Relaxed crystal structures

PbTe (Fm-3m), relaxed in HSEsol:
{"group": "Fm-3m", "cell": {"a": 6.442}, "sites": [["Pb", "4a", 0, 0, 0], ["Te", "4b", 0.5, 0.5, 0.5]]}

Pb15CrTe16 (Im-3m), relaxed in HSEsol:
{"group": "Im-3m", "cell": {"a": 12.792}, "sites": [["Pb", "6b", 0, 0.5, 0.5], ["Pb", "24h", 0, 0.2491, 0.2491], ["Cr", "2a", 0, 0, 0], ["Te", "8c", 0.25, 0.25, 0.25], ["Te", "12d", 0.25, 0, 0.5], ["Te", "12e", 0.2336, 0, 0]]}

Pb15ZnTe16 (Im-3m), relaxed in HSEsol:
{"group": "Im-3m", "cell": {"a": 12.796}, "sites": [["Pb", "6b", 0, 0.5, 0.5], ["Pb", "24h", 0, 0.2488, 0.2488], ["Zn", "2a", 0, 0, 0], ["Te", "8c", 0.25, 0.25, 0.25], ["Te", "12d", 0.25, 0, 0.5], ["Te", "12e", 0.2339, 0, 0]]}

Pb15ZnTe16 (Im-3m), relaxed in HSE06:
{"group": "Im-3m", "cell": {"a": 12.962}, "sites": [["Pb", "6b", 0, 0.5, 0.5], ["Pb", "24h", 0, 0.2488, 0.2488], ["Zn", "2a", 0, 0, 0], ["Te", "8c", 0.25, 0.25, 0.25], ["Te", "12d", 0.25, 0, 0.5], ["Te", "12e", 0.2339, 0, 0]]}

Pb15CrTe16 (Im-3m), relaxed in HSE06:
{"group": "Im-3m", "cell": {"a": 12.952}, "sites": [["Pb", "6b", 0, 0.5, 0.5], ["Pb", "24h", 0, 0.249, 0.249], ["Cr", "2a", 0, 0, 0], ["Te", "8c", 0.25, 0.25, 0.25], ["Te", "12d", 0.25, 0, 0.5], ["Te", "12e", 0.2338, 0, 0]]}

Pb15MgTe16 (Im-3m), relaxed in HSEsol:
{"group": "Im-3m", "cell": {"a": 12.82}, "sites": [["Pb", "6b", 0, 0.5, 0.5], ["Pb", "24h", 0, 0.2492, 0.2492], ["Mg", "2a", 0, 0, 0], ["Te", "8c", 0.25, 0.25, 0.25], ["Te", "12d", 0.25, 0, 0.5], ["Te", "12e", 0.2393, 0, 0]]}

MgTe (Fm-3m), relaxed in HSEsol:
{"group": "Fm-3m", "cell": {"a": 5.891}, "sites": [["Mg", "4a", 0, 0, 0], ["Te", "4b", 0.5, 0.5, 0.5]]}

Pb15CdTe16 (Im-3m), relaxed in HSEsol:
{"group": "Im-3m", "cell": {"a": 12.827}, "sites": [["Pb", "6b", 0, 0.5, 0.5], ["Pb", "24h", 0, 0.2494, 0.2494], ["Cd", "2a", 0, 0, 0], ["Te", "8c", 0.25, 0.25, 0.25], ["Te", "12d", 0.25, 0, 0.5], ["Te", "12e", 0.2412, 0, 0]]}

Pb15SnTe16 (Im-3m), relaxed in HSEsol:
{"group": "Im-3m", "cell": {"a": 12.859}, "sites": [["Pb", "6b", 0, 0.5, 0.5], ["Pb", "24h", 0, 0.2498, 0.2498], ["Sn", "2a", 0, 0, 0], ["Te", "8c", 0.25, 0.25, 0.25], ["Te", "12d", 0.25, 0, 0.5], ["Te", "12e", 0.2471, 0, 0]]}

Pb15BiTe16 (Im-3m), relaxed in HSEsol:
{"group": "Im-3m", "cell": {"a": 12.865}, "sites": [["Pb", "6b", 0, 0.5, 0.5], ["Pb", "24h", 0, 0.2506, 0.2506], ["Bi", "2a", 0, 0, 0], ["Te", "8c", 0.25, 0.25, 0.25], ["Te", "12d", 0.25, 0, 0.5], ["Te", "12e", 0.2458, 0, 0]]}

CaPb15Te16 (Im-3m), relaxed in HSEsol:
{"group": "Im-3m", "cell": {"a": 12.87}, "sites": [["Ca", "2a", 0, 0, 0], ["Pb", "6b", 0, 0.5, 0.5], ["Pb", "24h", 0, 0.2499, 0.2499], ["Te", "8c", 0.25, 0.25, 0.25], ["Te", "12d", 0.25, 0, 0.5], ["Te", "12e", 0.2479, 0, 0]]}

Pb15ZnTe16 (R3m), relaxed in HSEsol:
{"group": "R3m", "cell": {"a": 18.154, "c": 11.173}, "sites": [["Pb", "9b", 0.0827, 0.9173, 0], ["Pb", "9b", 0.1698, 0.8302, 0.6767], ["Pb", "9b", 0.2481, 0.7519, 0.3372], ["Pb", "18c", 0.0854, 0.417, 0.9984], ["Zn", "3a", 0, 0, 0.4398], ["Te", "3a", 0, 0, 0.8264], ["Te", "9b", 0.0805, 0.9195, 0.4889], ["Te", "9b", 0.1663, 0.8337, 0.1603], ["Te", "9b", 0.2506, 0.7494, 0.8279], ["Te", "18c", 0.0827, 0.415, 0.4954]]}
